Relaxed crystal structures

Mg5Nb5O17 (Pnnm), relaxed in r2SCAN:
{"group": "Pnnm", "cell": {"a": 5.415, "b": 31.828, "c": 3.808}, "sites": [["Mg", "2a", 0, 0, 0], ["Mg", "4g", 0.0736, 0.2319, 0], ["Mg", "4g", 0.5759, 0.0965, 0], ["Nb", "2c", 0, 0.5, 0], ["Nb", "4g", 0.0215, 0.3247, 0], ["Nb", "4g", 0.4755, 0.5882, 0], ["O", "2d", 0, 0.5, 0.5], ["O", "4g", 0.0442, 0.924, 0], ["O", "4g", 0.2049, 0.7231, 0], ["O", "4g", 0.1826, 0.3846, 0], ["O", "4g", 0.1618, 0.5576, 0], ["O", "4g", 0.3299, 0.4742, 0], ["O", "4g", 0.3164, 0.6381, 0], ["O", "4g", 0.2887, 0.288, 0], ["O", "4g", 0.4979, 0.8384, 0]]}

Ba5Nb5O17 (Immm), relaxed in r2SCAN:
{"group": "Immm", "cell": {"a": 4.079, "b": 5.855, "c": 32.882}, "sites": [["Ba", "2a", 0, 0, 0], ["Ba", "4i", 0, 0, 0.2088], ["Ba", "4j", 0.5, 0, 0.4109], ["Nb", "2c", 0.5, 0.5, 0], ["Nb", "4i", 0, 0, 0.3211], ["Nb", "4j", 0.5, 0, 0.0911], ["O", "2d", 0.5, 0, 0.5], ["O", "4i", 0, 0, 0.0865], ["O", "4j", 0.5, 0, 0.3288], ["O", "8l", 0, 0.2309, 0.284], ["O", "8l", 0, 0.2491, 0.3722], ["O", "8l", 0, 0.2504, 0.4571]]}

Sr5Nb5O17 (Immm), relaxed in r2SCAN:
{"group": "Immm", "cell": {"a": 3.995, "b": 5.687, "c": 32.922}, "sites": [["Sr", "2a", 0, 0, 0], ["Sr", "4i", 0, 0, 0.2188], ["Sr", "4j", 0.5, 0, 0.41], ["Nb", "2c", 0.5, 0.5, 0], ["Nb", "4i", 0, 0, 0.3236], ["Nb", "4j", 0.5, 0, 0.0893], ["O", "2d", 0.5, 0, 0.5], ["O", "4i", 0, 0, 0.0838], ["O", "4j", 0.5, 0, 0.3313], ["O", "8l", 0, 0.2399, 0.2855], ["O", "8l", 0, 0.2375, 0.3748], ["O", "8l", 0, 0.2539, 0.4579]]}

Ra5Nb5O17 (Immm), relaxed in r2SCAN:
{"group": "Immm", "cell": {"a": 4.111, "b": 5.974, "c": 32.926}, "sites": [["Ra", "2a", 0, 0, 0], ["Ra", "4i", 0, 0, 0.2031], ["Ra", "4j", 0.5, 0, 0.4108], ["Nb", "2c", 0.5, 0.5, 0], ["Nb", "4i", 0, 0, 0.3189], ["Nb", "4j", 0.5, 0, 0.0923], ["O", "2d", 0.5, 0, 0.5], ["O", "4i", 0, 0, 0.0881], ["O", "4j", 0.5, 0, 0.3273], ["O", "8l", 0, 0.2264, 0.2827], ["O", "8l", 0, 0.248, 0.4566], ["O", "8l", 0, 0.2568, 0.3706]]}

Ca5Nb5O17 (Pnnm), relaxed in r2SCAN:
{"group": "Pnnm", "cell": {"a": 5.527, "b": 32.076, "c": 3.934}, "sites": [["Ca", "2a", 0, 0, 0], ["Ca", "4g", 0.079, 0.2203, 0], ["Ca", "4g", 0.4905, 0.0922, 0], ["Nb", "2c", 0, 0.5, 0], ["Nb", "4g", 0.0338, 0.3231, 0], ["Nb", "4g", 0.4958, 0.5895, 0], ["O", "2d", 0, 0.5, 0.5], ["O", "4g", 0.0169, 0.92, 0], ["O", "4g", 0.1822, 0.7227, 0], ["O", "4g", 0.1852, 0.3824, 0], ["O", "4g", 0.1902, 0.5533, 0], ["O", "4g", 0.3089, 0.4693, 0], ["O", "4g", 0.2975, 0.6353, 0], ["O", "4g", 0.3097, 0.2916, 0], ["O", "4g", 0.5081, 0.8319, 0]]}

Ba5Nb5O17 (Immm), relaxed in PBEsol:
{"group": "Immm", "cell": {"a": 4.059, "b": 5.804, "c": 32.833}, "sites": [["Ba", "2a", 0, 0, 0], ["Ba", "4i", 0, 0, 0.2116], ["Ba", "4j", 0.5, 0, 0.4111], ["Nb", "2c", 0.5, 0.5, 0], ["Nb", "4i", 0, 0, 0.3222], ["Nb", "4j", 0.5, 0, 0.0904], ["O", "2d", 0.5, 0, 0.5], ["O", "4i", 0, 0, 0.0859], ["O", "4j", 0.5, 0, 0.3295], ["O", "8l", 0, 0.2323, 0.2845], ["O", "8l", 0, 0.246, 0.3729], ["O", "8l", 0, 0.2513, 0.4573]]}

Sr5Nb5O17 (Immm), relaxed in PBEsol:
{"group": "Immm", "cell": {"a": 3.979, "b": 5.656, "c": 32.823}, "sites": [["Sr", "2a", 0, 0, 0], ["Sr", "4i", 0, 0, 0.2198], ["Sr", "4j", 0.5, 0, 0.4095], ["Nb", "2c", 0.5, 0.5, 0], ["Nb", "4i", 0, 0, 0.3238], ["Nb", "4j", 0.5, 0, 0.089], ["O", "2d", 0.5, 0, 0.5], ["O", "4i", 0, 0, 0.0838], ["O", "4j", 0.5, 0, 0.3315], ["O", "8l", 0, 0.2412, 0.2854], ["O", "8l", 0, 0.2362, 0.3749], ["O", "8l", 0, 0.2546, 0.458]]}
